Relaxed structures from a DFT study of an O vacancy near the interface of SiO2 on Si0.75Ge0.25(001) strained to Si

They can include metastable forms and reference structures, such as a clean host or a free molecule. Learned potentials proposed many of the starting structures, and made any amorphous part.

A periodic cell (Ge20H6O68Si113, charge +2), relaxed in r2SCAN:
207
Lattice="10.8886 0 0 0 10.8886 0 0.5327 0.1803 30.2467" pbc="T T T"
O 2.822 8.228 0.131
O 8.34 2.734 0.226
Si 4.386 4.145 0.634
Si 1.664 7.133 0.555
Si 3.94 9.362 0.567
Si 1.244 1.341 0.657
Si 7.242 1.599 0.7
Si 7.445 7.409 0.709
Si 9.143 9.142 0.668
Si 9.451 3.812 0.797
Si 2.797 0.072 1.914
Si 2.799 5.446 1.851
Si 8.309 5.555 1.933
Si 0.085 8.238 1.929
Si 5.577 8.235 1.907
Si 5.68 2.792 2.037
Si 8.286 10.874 2.052
Si 0.04 2.644 2.172
Si 4.201 6.81 3.225
Si 4.197 1.422 3.277
Si 1.489 4.101 3.305
Si 9.693 6.835 3.334
Si 1.466 9.58 3.295
Si 6.997 4.175 3.362
Si 6.85 9.576 3.366
Si 9.596 1.304 3.478
Si 2.862 8.197 4.643
Si 2.868 2.777 4.697
Ge 0.125 5.441 4.747
Ge 5.531 5.476 4.725
Si 8.29 8.209 4.694
Ge 5.495 0.045 4.759
Si 8.298 2.778 4.773
Ge 0.114 10.84 4.816
Ge 1.51 1.406 6.123
Ge 6.916 1.421 6.15
Si 4.191 4.097 6.125
Ge 1.528 6.851 6.108
Ge 6.941 6.855 6.124
Si 4.154 9.521 6.114
Si 9.658 4.079 6.158
Si 9.608 9.495 6.164
Si 5.54 2.773 7.548
Si 8.297 5.442 7.523
Si 2.864 5.457 7.535
Si 5.535 8.207 7.524
Si 11 8.168 7.532
Si 2.839 10.885 7.529
Si 8.283 10.899 7.54
Si 11.008 2.737 7.555
Si 4.179 1.391 8.86
Si 9.632 1.377 8.903
Si 1.514 4.074 8.881
Si 6.946 4.09 8.891
Si 4.2 6.836 8.897
Si 9.648 6.8 8.872
Si 1.477 9.522 8.88
Si 6.913 9.539 8.882
Si 8.286 8.163 10.232
Si 2.876 2.742 10.286
Si 8.293 2.747 10.306
Ge 5.568 5.443 10.303
Ge 11.002 5.408 10.28
Si 2.843 8.199 10.289
Ge 5.519 10.913 10.277
Ge 10.99 10.866 10.306
Si 9.595 9.469 11.648
Ge 1.529 1.369 11.684
Ge 6.886 1.412 11.706
Si 4.218 4.066 11.699
Si 9.655 4.062 11.706
Ge 1.514 6.785 11.681
Ge 6.973 6.827 11.705
Si 4.163 9.563 11.684
Si 10.93 8.094 13.028
Si 5.547 8.226 13.024
Si 8.219 10.814 13.004
Si 11.036 2.716 13.076
Si 2.908 5.423 13.095
Si 8.332 5.423 13.121
Si 5.535 2.775 13.183
Si 2.853 10.898 13.153
Si 9.601 1.281 14.261
Si 1.421 9.417 14.324
Si 1.554 4.05 14.434
Si 4.264 6.87 14.4
Si 6.879 9.512 14.444
Si 6.976 4.121 14.523
Si 9.648 6.784 14.522
Si 4.181 1.408 14.571
Si 10.895 10.738 15.603
Si 8.377 2.635 15.73
Si 2.793 8.143 15.728
Si 8.265 8.198 15.832
Ge 11.089 5.396 15.866
Ge 5.771 5.72 15.878
Ge 5.573 10.897 15.921
Si 3.033 2.964 15.977
O 1.072 0.889 16.285
Si 10.081 3.588 17.02
Si 4.209 4.588 17.133
Si 3.957 9.589 17.11
Si 9.418 9.739 17.119
Si 7.291 1.14 17.168
Si 1.809 6.573 17.178
Si 0.821 1.97 17.472
O 2.325 2.599 17.462
Ge 6.954 7.137 17.532
O 3.025 5.596 17.676
O 8.367 10.889 17.654
H 3.031 10.514 17.82
O 5.01 3.963 18.398
H 9.655 3.952 18.381
O 9.993 8.949 18.427
O 6.776 1.981 18.456
O 1.114 7.225 18.492
Si 5.331 8.508 18.619
O 0.351 1.146 18.774
Si 6.316 3.373 19.145
O 7.553 4.432 19.139
O 9.604 6.391 19.175
Si 10.621 7.667 19.212
Si 8.04 5.968 19.419
O 5.941 9.794 19.441
O 4.733 7.471 19.741
Si 10.972 1.188 20.372
O 5.879 3.06 20.647
O 9.378 1.134 20.708
O 10.95 8.142 20.713
O 0.73 2.56 20.891
O 4.702 0.71 21.031
O 7.831 6.215 21.016
Si 5.686 10.323 20.962
O 0.756 10.735 20.998
O 3.314 2.89 21.295
Si 4.598 7.573 21.366
Si 4.77 2.258 21.509
O 7.109 10.78 21.53
O 1.653 4.89 21.715
Si 10.972 9.434 21.698
Si 1.833 3.268 21.833
O 3.082 7.185 21.761
O 5.008 9.092 21.781
Si 8.614 0.293 21.879
O 5.557 6.523 22.117
O 9.446 9.81 22.102
Si 7.048 6 22.435
Si 2.421 5.986 22.625
O 5.3 2.396 23.034
O 7.068 4.453 22.951
O 0.9 9.068 23.032
O 8.582 1.192 23.213
O 1.553 2.705 23.319
O 3.599 5.162 23.377
O 7.648 6.941 23.609
O 1.457 6.612 23.759
Si 6.346 3.311 23.898
H 2.015 3.098 24.065
Si 0.695 7.967 24.195
O 10.032 7.622 24.37
Si 7.838 1.498 24.622
Si 4.05 5.013 24.913
Si 8.561 7.297 24.893
O 5.432 4.164 24.963
O 7.02 11.021 25.086
O 2.816 4.166 25.558
O 4.209 6.486 25.566
O 1.246 8.544 25.586
O 9.069 1.769 25.666
O 8.011 8.597 25.712
O 8.624 5.972 25.848
O 5.464 8.852 25.885
H 2.776 10.549 25.948
Si 6.855 9.698 26.029
O 0.702 2.741 26.32
Si 4.591 7.675 26.602
Si 2.126 9.418 26.617
Si 10.07 2.348 26.787
Si 1.98 3.605 26.813
O 3.266 8.396 27.203
O 9.395 3.748 27.273
Si 8.923 5.302 27.283
O 6.898 10.28 27.561
O 3.011 2.678 27.657
O 5.181 4.251 27.684
O 1.527 4.867 27.711
O 5.433 6.933 27.791
O 1.147 10.012 27.778
O 10.26 1.181 27.921
O 5.321 1.533 27.942
O 10.106 6.16 28.022
O 7.555 5.356 28.139
Si 4.495 2.887 28.255
Si 5.973 5.516 28.353
Si 6.131 0.308 28.643
Si 10.994 10.838 28.694
Si 0.55 5.599 28.755
O 9.913 9.798 29.35
O 1.405 6.772 29.478
H 7.676 7.355 29.528
O 5.105 10.253 29.487
O 7.202 1.001 29.643
O 10.951 4.507 29.847
O 4.411 3.143 29.862
O 0.865 0.504 30.015
H 2.34 2.515 29.996
O 5.705 5.44 29.965

A periodic cell (Ge20H6O68Si113, charge +1, net moment 1 μB), relaxed in r2SCAN:
207
Lattice="10.8886 0 0 0 10.8886 0 0.5327 0.1803 30.2467" pbc="T T T"
O 2.813 8.2 0.133
O 8.307 2.709 0.271
Si 1.66 7.099 0.582
Si 3.941 9.322 0.604
Si 1.267 1.295 0.717
Si 4.397 4.061 0.661
Si 7.248 1.549 0.788
Si 7.441 7.368 0.771
Si 9.137 9.081 0.757
Si 9.397 3.788 0.89
Si 2.809 5.406 1.833
Si 2.826 0.045 1.949
Si 5.57 8.209 1.937
Si 8.285 5.527 2.007
Si 0.094 8.187 1.965
Si 5.67 2.736 2.081
Si 8.298 10.837 2.103
Si 0.038 2.62 2.188
Si 4.192 6.778 3.249
Si 4.196 1.389 3.34
Si 1.493 4.082 3.321
Si 1.465 9.558 3.326
Si 6.968 4.147 3.417
Si 9.691 6.807 3.386
Si 6.842 9.552 3.408
Si 9.609 1.279 3.524
Si 2.86 8.179 4.643
Si 2.863 2.767 4.71
Ge 5.511 5.457 4.748
Si 8.288 8.195 4.711
Si 8.301 2.759 4.781
Ge 0.133 5.418 4.766
Ge 0.124 10.824 4.836
Ge 5.5 10.908 4.795
Ge 1.508 1.406 6.149
Ge 6.932 6.85 6.141
Ge 1.524 6.851 6.126
Si 4.141 9.503 6.138
Ge 6.917 1.42 6.175
Si 4.171 4.091 6.155
Si 9.65 4.068 6.178
Si 9.599 9.491 6.184
Si 5.535 2.776 7.542
Si 8.291 5.444 7.516
Si 2.854 5.464 7.537
Si 5.533 8.205 7.524
Si 10.992 8.171 7.525
Si 2.836 10.887 7.526
Si 8.283 10.901 7.54
Si 11.003 2.737 7.555
Si 4.173 1.403 8.863
Si 9.624 1.387 8.912
Si 1.498 4.09 8.886
Si 6.933 4.104 8.893
Si 4.191 6.848 8.904
Si 9.637 6.812 8.872
Si 1.462 9.536 8.88
Si 6.903 9.553 8.885
Si 8.283 8.187 10.212
Si 2.869 2.763 10.26
Si 8.285 2.769 10.28
Ge 10.99 5.429 10.26
Ge 5.559 5.461 10.285
Si 2.837 8.224 10.263
Ge 5.518 10.937 10.257
Ge 10.983 10.882 10.292
Si 9.582 9.498 11.641
Ge 1.516 1.403 11.671
Ge 6.882 1.44 11.694
Si 4.201 4.094 11.686
Si 9.638 4.093 11.685
Ge 1.496 6.822 11.661
Ge 6.96 6.862 11.686
Si 4.147 9.604 11.661
Si 11.02 2.758 13.032
Si 10.927 8.135 13.002
Si 5.539 8.282 12.972
Si 8.224 10.862 12.986
Si 5.52 2.804 13.146
Si 2.89 5.463 13.055
Si 8.323 5.462 13.077
Si 2.844 10.938 13.121
Si 9.608 1.332 14.256
Si 4.236 6.943 14.336
Si 1.4 9.479 14.308
Si 1.521 4.098 14.398
Si 6.855 9.574 14.409
Si 6.964 4.16 14.473
Si 9.636 6.825 14.485
Si 4.162 1.453 14.551
Si 10.883 10.788 15.598
Si 8.359 2.692 15.695
Si 2.781 8.203 15.691
Ge 11.068 5.444 15.83
Ge 5.74 5.774 15.766
Si 8.25 8.253 15.76
Si 2.984 3.006 15.919
Ge 5.561 10.96 15.902
O 1.04 0.848 16.433
Si 10.062 3.636 16.993
Si 4.174 4.655 17.003
Si 7.287 1.203 17.142
Si 1.796 6.623 17.121
Si 3.943 9.646 17.088
Si 9.382 9.782 17.061
O 2.305 2.667 17.438
Ge 6.918 7.191 17.415
Si 0.803 2.038 17.503
O 3.018 5.652 17.636
O 8.358 10.945 17.639
H 3.038 10.553 17.848
O 5.035 4.017 18.232
H 9.629 4.007 18.353
O 9.979 9.014 18.391
O 6.817 2.054 18.469
O 1.108 7.267 18.461
Si 5.356 8.564 18.543
O 0.376 1.349 18.914
Si 6.319 3.486 19.028
O 7.545 4.543 19.141
O 9.582 6.458 19.146
Si 10.61 7.725 19.144
Si 7.992 6.107 19.299
O 6.012 9.824 19.411
O 4.791 7.535 19.724
Si 10.836 1.239 20.453
O 5.748 3.284 20.523
O 9.23 1.093 20.705
O 10.94 8.179 20.665
O 4.702 0.894 20.773
Si 5.594 10.448 20.842
O 7.703 6.483 20.883
O 3.106 2.927 21
O 0.632 10.789 21.086
Si 4.612 2.413 21.236
O 0.458 2.593 21.191
Si 4.526 7.804 21.292
O 4.597 9.392 21.581
O 6.953 10.787 21.634
O 3.121 7.088 21.668
Si 10.88 9.422 21.691
Si 8.501 0.241 21.89
Si 1.772 3.21 21.873
O 1.643 4.843 21.951
O 9.328 9.741 22.073
Si 7.031 6.399 22.341
O 5.629 7.177 22.287
Si 2.509 5.99 22.65
O 6.596 4.858 22.719
O 4.969 2.708 22.819
O 0.815 9.011 23.016
O 8.591 1.123 23.245
O 2.027 2.58 23.341
Si 5.352 4.141 23.386
O 3.844 5.188 23.419
O 7.914 6.973 23.558
O 1.726 6.681 23.862
H 1.315 2.496 23.981
Si 0.829 7.994 24.265
O 10.234 7.503 24.601
Si 8.071 1.15 24.783
O 5.306 4.24 24.999
Si 8.719 7.129 24.963
O 7.335 10.613 25.094
Si 3.941 5.122 25.164
O 1.476 8.697 25.541
O 2.653 4.336 25.628
O 9.409 1.39 25.69
O 8.707 5.696 25.726
O 4.12 6.6 25.678
O 8.097 8.27 25.946
O 5.559 8.769 26.01
Si 7.018 9.466 26.196
H 2.907 10.671 26.198
O 0.771 2.656 26.352
Si 2.221 9.493 26.739
Si 4.625 7.697 26.781
Si 10.174 2.185 26.871
Si 2.018 3.534 26.895
O 9.356 3.541 27.216
Si 8.981 5.124 27.222
O 3.328 8.456 27.358
O 3.167 2.587 27.501
O 7.018 10.191 27.649
O 5.26 4.192 27.662
O 1.132 9.958 27.833
O 5.429 1.455 27.95
O 1.614 4.667 27.947
O 10.214 5.984 27.857
O 5.452 6.846 27.88
O 10.364 1.155 28.098
O 7.626 5.312 28.072
Si 4.593 2.808 28.242
Si 6.056 5.426 28.396
Si 6.197 0.228 28.713
Si 0.56 5.529 28.82
Si 11.025 10.747 28.839
O 9.911 9.72 29.413
O 1.381 6.753 29.478
O 5.125 10.178 29.489
H 7.706 7.304 29.579
O 7.237 0.931 29.712
O 4.414 3.094 29.823
H 2.294 2.4 29.934
O 10.831 4.529 29.902
O 5.816 5.3 29.989
O 0.923 0.346 30.151

A periodic cell (Ge20H6O68Si113, charge +2, net moment 2 μB), relaxed in r2SCAN:
207
Lattice="10.8886 0 0 0 10.8886 0 0.5327 0.1803 30.2467" pbc="T T T"
O 2.814 8.201 0.136
O 8.311 2.707 0.276
Si 4.398 4.06 0.641
Si 1.659 7.099 0.567
Si 3.946 9.322 0.591
Si 1.264 1.288 0.7
Si 9.136 9.08 0.742
Si 7.25 1.547 0.776
Si 7.44 7.363 0.76
Si 9.401 3.789 0.882
Si 2.813 5.406 1.828
Si 2.827 0.044 1.942
Si 5.572 8.207 1.932
Si 8.283 5.526 2.006
Si 0.091 8.187 1.959
Si 5.668 2.735 2.073
Si 8.302 10.834 2.1
Si 0.048 2.62 2.18
Si 4.192 6.779 3.237
Si 4.197 1.388 3.328
Si 1.496 4.083 3.311
Si 1.466 9.557 3.312
Si 6.965 4.144 3.405
Si 9.691 6.807 3.377
Si 6.844 9.551 3.4
Si 9.612 1.282 3.508
Si 2.861 8.178 4.644
Si 2.864 2.765 4.71
Ge 5.512 5.461 4.747
Si 8.289 8.193 4.714
Si 8.3 2.758 4.782
Ge 0.135 5.418 4.763
Ge 0.126 10.822 4.832
Ge 5.501 10.909 4.792
Ge 1.507 1.403 6.141
Si 4.173 4.091 6.146
Ge 1.524 6.848 6.12
Ge 6.931 6.848 6.137
Si 4.144 9.504 6.13
Ge 6.917 1.416 6.169
Si 9.652 4.069 6.17
Si 9.602 9.492 6.178
Si 5.537 2.776 7.546
Si 8.294 5.443 7.521
Si 2.857 5.462 7.542
Si 5.532 8.204 7.529
Si 10.996 8.171 7.531
Si 2.838 10.885 7.531
Si 8.284 10.9 7.546
Si 11.003 2.737 7.559
Si 4.173 1.404 8.86
Si 9.624 1.387 8.911
Si 1.5 4.088 8.885
Si 6.935 4.103 8.891
Si 4.191 6.847 8.903
Si 9.637 6.813 8.871
Si 1.465 9.535 8.88
Si 6.904 9.552 8.884
Si 8.283 8.185 10.222
Si 2.87 2.762 10.271
Si 8.285 2.768 10.291
Ge 10.993 5.43 10.268
Ge 5.562 5.461 10.294
Si 2.837 8.222 10.275
Ge 5.519 10.937 10.265
Ge 10.985 10.883 10.3
Si 9.583 9.498 11.645
Ge 1.518 1.401 11.676
Ge 6.88 1.441 11.699
Si 4.203 4.094 11.689
Si 9.64 4.093 11.688
Ge 1.497 6.819 11.667
Ge 6.961 6.861 11.693
Si 4.148 9.603 11.665
Si 11.021 2.756 13.044
Si 10.927 8.134 13.013
Si 5.54 8.281 12.984
Si 8.223 10.86 12.993
Si 2.891 5.461 13.067
Si 8.325 5.46 13.089
Si 2.846 10.936 13.132
Si 5.521 2.806 13.159
Si 9.605 1.331 14.26
Si 4.237 6.941 14.345
Si 1.404 9.476 14.314
Si 1.523 4.096 14.406
Si 6.858 9.573 14.418
Si 6.966 4.16 14.483
Si 9.638 6.823 14.494
Si 4.163 1.452 14.558
Si 10.885 10.788 15.603
Si 8.363 2.691 15.706
Si 2.783 8.202 15.702
Ge 11.071 5.442 15.841
Ge 5.743 5.777 15.778
Si 8.254 8.253 15.771
Si 2.986 3.005 15.931
Ge 5.563 10.96 15.91
O 1.043 0.865 16.414
Si 10.065 3.636 17.004
Si 4.178 4.654 17.014
Si 1.798 6.623 17.134
Si 3.944 9.648 17.094
Si 9.388 9.782 17.074
Si 7.289 1.202 17.154
O 2.307 2.665 17.445
Ge 6.923 7.191 17.425
Si 0.805 2.034 17.509
O 3.021 5.651 17.641
O 8.361 10.943 17.641
H 3.034 10.558 17.843
O 5.04 4.012 18.235
H 9.63 4.008 18.362
O 9.985 9.012 18.397
O 6.819 2.052 18.475
O 1.11 7.266 18.469
Si 5.358 8.567 18.552
O 0.372 1.326 18.903
Si 6.322 3.483 19.039
O 7.548 4.541 19.138
O 9.584 6.457 19.146
Si 10.612 7.724 19.157
Si 7.997 6.102 19.308
O 6.013 9.828 19.41
O 4.788 7.536 19.722
Si 10.837 1.232 20.449
O 5.752 3.283 20.531
O 9.232 1.088 20.701
O 10.939 8.176 20.675
O 4.703 0.895 20.772
Si 5.596 10.449 20.846
O 7.703 6.478 20.886
O 3.109 2.93 20.996
O 0.635 10.786 21.086
Si 4.611 2.411 21.24
O 0.462 2.594 21.167
Si 4.522 7.804 21.293
O 4.599 9.39 21.579
O 6.956 10.787 21.634
O 3.115 7.091 21.661
Si 10.882 9.423 21.7
Si 8.503 0.241 21.892
Si 1.77 3.212 21.862
O 1.639 4.845 21.939
O 9.331 9.742 22.08
Si 7.027 6.394 22.344
O 5.623 7.169 22.283
Si 2.504 5.99 22.64
O 6.595 4.853 22.723
O 4.965 2.704 22.824
O 0.82 9.014 23.023
O 8.593 1.129 23.243
O 2.015 2.582 23.331
Si 5.349 4.137 23.389
O 3.839 5.188 23.412
O 7.907 6.974 23.558
O 1.727 6.678 23.859
H 1.294 2.485 23.959
Si 0.829 7.989 24.266
O 10.234 7.495 24.594
Si 8.069 1.154 24.779
O 5.294 4.243 25
Si 8.718 7.128 24.958
O 7.335 10.615 25.09
Si 3.931 5.13 25.152
O 2.644 4.348 25.627
O 1.469 8.683 25.552
O 9.405 1.39 25.692
O 8.703 5.693 25.723
O 4.117 6.605 25.674
O 8.101 8.269 25.943
O 5.562 8.772 26.008
Si 7.022 9.465 26.186
H 2.902 10.668 26.185
O 0.77 2.655 26.352
Si 2.223 9.49 26.733
Si 4.626 7.699 26.775
Si 10.173 2.186 26.868
Si 2.019 3.533 26.886
O 9.358 3.541 27.223
Si 8.982 5.124 27.215
O 3.334 8.461 27.361
O 3.174 2.587 27.488
O 7.025 10.188 27.645
O 5.272 4.189 27.661
O 10.219 5.983 27.849
O 1.143 9.96 27.84
O 5.435 1.454 27.948
O 5.452 6.847 27.877
O 1.62 4.654 27.957
O 10.365 1.157 28.101
O 7.634 5.318 28.079
Si 4.596 2.808 28.229
Si 6.062 5.429 28.386
Si 6.202 0.225 28.699
Si 0.564 5.529 28.807
Si 11.024 10.746 28.829
O 9.908 9.715 29.404
O 1.385 6.755 29.469
O 5.13 10.179 29.485
H 7.703 7.299 29.571
O 7.241 0.925 29.71
O 4.408 3.093 29.815
H 2.293 2.382 29.91
O 10.832 4.546 29.907
O 5.818 5.303 29.984
O 0.905 0.337 30.162

A periodic cell (Ge20H6O68Si113, charge +1, net moment 1 μB), relaxed in r2SCAN:
207
Lattice="10.8886 0 0 0 10.8886 0 0.5327 0.1803 30.2467" pbc="T T T"
O 2.824 8.244 0.127
O 8.331 2.754 0.239
Si 4.383 4.149 0.644
Si 1.669 7.148 0.566
Si 3.943 9.378 0.575
Si 1.251 1.379 0.681
Si 7.239 1.617 0.727
Si 7.452 7.434 0.719
Si 9.152 9.168 0.676
Si 9.431 3.833 0.837
Si 2.797 5.456 1.849
Si 2.8 0.092 1.917
Si 0.089 8.252 1.931
Si 5.576 8.252 1.911
Si 5.676 2.808 2.05
Si 8.298 5.579 1.953
Si 8.285 10.889 2.059
Si 10.914 2.658 2.192
Si 4.201 6.82 3.232
Si 4.196 1.436 3.293
Si 1.487 4.116 3.316
Si 9.693 6.854 3.346
Si 1.466 9.597 3.304
Si 6.989 4.193 3.383
Si 6.85 9.59 3.377
Si 9.591 1.312 3.501
Si 2.861 8.211 4.638
Si 2.866 2.792 4.701
Ge 5.522 5.489 4.735
Si 8.289 8.225 4.698
Ge 5.495 0.057 4.765
Si 8.294 2.792 4.778
Ge 0.123 5.457 4.753
Ge 0.115 10.851 4.822
Ge 1.51 1.421 6.133
Si 4.185 4.109 6.139
Ge 1.529 6.868 6.114
Ge 6.94 6.87 6.131
Si 4.151 9.531 6.121
Ge 6.914 1.436 6.16
Si 9.655 4.092 6.166
Si 9.606 9.508 6.174
Si 5.536 2.784 7.549
Si 2.859 5.472 7.536
Si 8.294 5.455 7.522
Si 5.534 8.219 7.523
Si 10.997 8.18 7.531
Si 2.837 10.897 7.527
Si 8.281 10.912 7.54
Si 11.006 2.75 7.554
Si 4.177 1.401 8.866
Si 9.631 1.39 8.908
Si 1.509 4.088 8.886
Si 6.943 4.102 8.895
Si 4.199 6.849 8.901
Si 9.646 6.811 8.876
Si 1.474 9.535 8.882
Si 6.911 9.553 8.886
Si 8.285 8.176 10.226
Si 2.873 2.754 10.278
Si 8.291 2.759 10.299
Ge 10.997 5.419 10.277
Ge 5.564 5.454 10.297
Si 2.841 8.213 10.281
Ge 5.518 10.924 10.274
Ge 10.987 10.877 10.301
Si 9.592 9.48 11.648
Ge 1.527 1.382 11.683
Ge 6.888 1.421 11.706
Si 4.214 4.077 11.698
Si 9.651 4.073 11.706
Ge 1.51 6.8 11.678
Ge 6.971 6.839 11.702
Si 4.16 9.575 11.684
Si 10.928 8.106 13.021
Si 5.545 8.237 13.011
Si 8.22 10.826 13
Si 11.033 2.727 13.063
Si 2.905 5.437 13.083
Si 8.328 5.434 13.109
Si 2.85 10.909 13.143
Si 5.532 2.784 13.171
Si 9.606 1.29 14.262
Si 1.416 9.431 14.323
Si 1.549 4.063 14.424
Si 4.263 6.883 14.391
Si 6.875 9.521 14.437
Si 6.974 4.129 14.513
Si 9.644 6.795 14.515
Si 4.18 1.417 14.566
Si 10.892 10.746 15.604
Si 8.372 2.645 15.718
Si 2.793 8.156 15.717
Si 8.257 8.203 15.82
Ge 11.083 5.406 15.851
Ge 5.767 5.726 15.861
Ge 5.57 10.906 15.912
Si 3.027 2.975 15.955
O 1.069 0.872 16.326
Si 10.076 3.596 17.007
Si 4.203 4.597 17.11
Si 3.958 9.597 17.108
Si 9.408 9.742 17.105
Si 7.288 1.147 17.156
Si 1.806 6.58 17.158
O 2.324 2.62 17.449
Si 0.822 1.991 17.476
Ge 6.947 7.139 17.52
O 3.021 5.604 17.664
O 8.365 10.898 17.65
H 3.036 10.519 17.827
O 5.002 3.969 18.38
H 9.645 3.961 18.366
O 9.985 8.955 18.421
O 6.772 1.985 18.451
O 1.11 7.23 18.478
Si 5.326 8.502 18.61
O 0.378 1.212 18.817
Si 6.303 3.377 19.13
O 7.54 4.435 19.147
O 9.6 6.389 19.157
Si 10.615 7.666 19.19
Si 8.033 5.974 19.406
O 5.951 9.768 19.459
O 4.714 7.461 19.727
Si 10.958 1.181 20.399
O 5.851 3.063 20.631
O 9.357 1.09 20.699
O 10.941 8.126 20.7
O 4.713 0.695 21.037
O 0.677 2.53 21.027
O 7.846 6.223 21.011
Si 5.675 10.293 20.974
O 0.745 10.716 20.997
O 3.299 2.843 21.314
Si 4.576 7.546 21.349
Si 4.774 2.243 21.511
O 7.095 10.729 21.575
O 3.068 7.114 21.739
Si 10.969 9.408 21.691
O 4.958 9.072 21.777
Si 8.606 0.257 21.884
Si 1.846 3.198 21.922
O 1.616 4.814 21.853
O 5.567 6.524 22.099
O 9.447 9.782 22.116
Si 7.058 6.009 22.425
Si 2.437 5.947 22.672
O 7.083 4.46 22.943
O 5.334 2.386 23.024
O 0.91 9.042 23.018
O 8.605 1.182 23.204
O 1.832 2.586 23.418
O 3.655 5.163 23.389
O 7.654 6.946 23.608
O 1.502 6.615 23.807
Si 6.367 3.312 23.889
H 1.113 2.727 24.036
Si 0.709 7.964 24.204
O 10.047 7.603 24.363
Si 7.868 1.51 24.614
Si 4.101 5.03 24.927
Si 8.571 7.3 24.892
O 5.465 4.147 24.971
O 7.063 0.15 25.102
O 4.323 6.525 25.518
O 9.123 1.8 25.629
O 2.861 4.297 25.645
O 1.232 8.58 25.588
O 8.036 8.608 25.711
O 8.629 5.978 25.851
O 5.493 8.894 25.916
H 2.8 10.551 25.955
Si 6.892 9.719 26.053
O 0.724 2.789 26.245
Si 4.63 7.69 26.599
Si 2.142 9.422 26.621
Si 10.107 2.373 26.771
Si 2.005 3.634 26.813
O 3.276 8.377 27.176
O 9.419 3.761 27.267
Si 8.932 5.313 27.291
O 3.018 2.672 27.641
O 6.941 10.306 27.579
O 5.186 4.257 27.684
O 1.499 4.831 27.764
O 5.449 6.94 27.798
O 1.175 10.016 27.789
O 10.319 1.204 27.889
O 5.33 1.535 27.938
O 10.111 6.175 28.025
O 7.562 5.35 28.137
Si 4.5 2.889 28.253
Si 5.979 5.517 28.362
Si 6.145 0.321 28.658
Si 11.027 10.86 28.699
Si 0.541 5.611 28.787
O 9.933 9.84 29.356
O 1.409 6.79 29.48
H 7.684 7.368 29.538
O 5.117 10.255 29.484
O 7.201 1.025 29.659
O 4.42 3.146 29.857
O 10.924 4.546 29.888
O 0.9 0.547 30.001
H 2.34 2.576 30.038
O 5.71 5.44 29.969
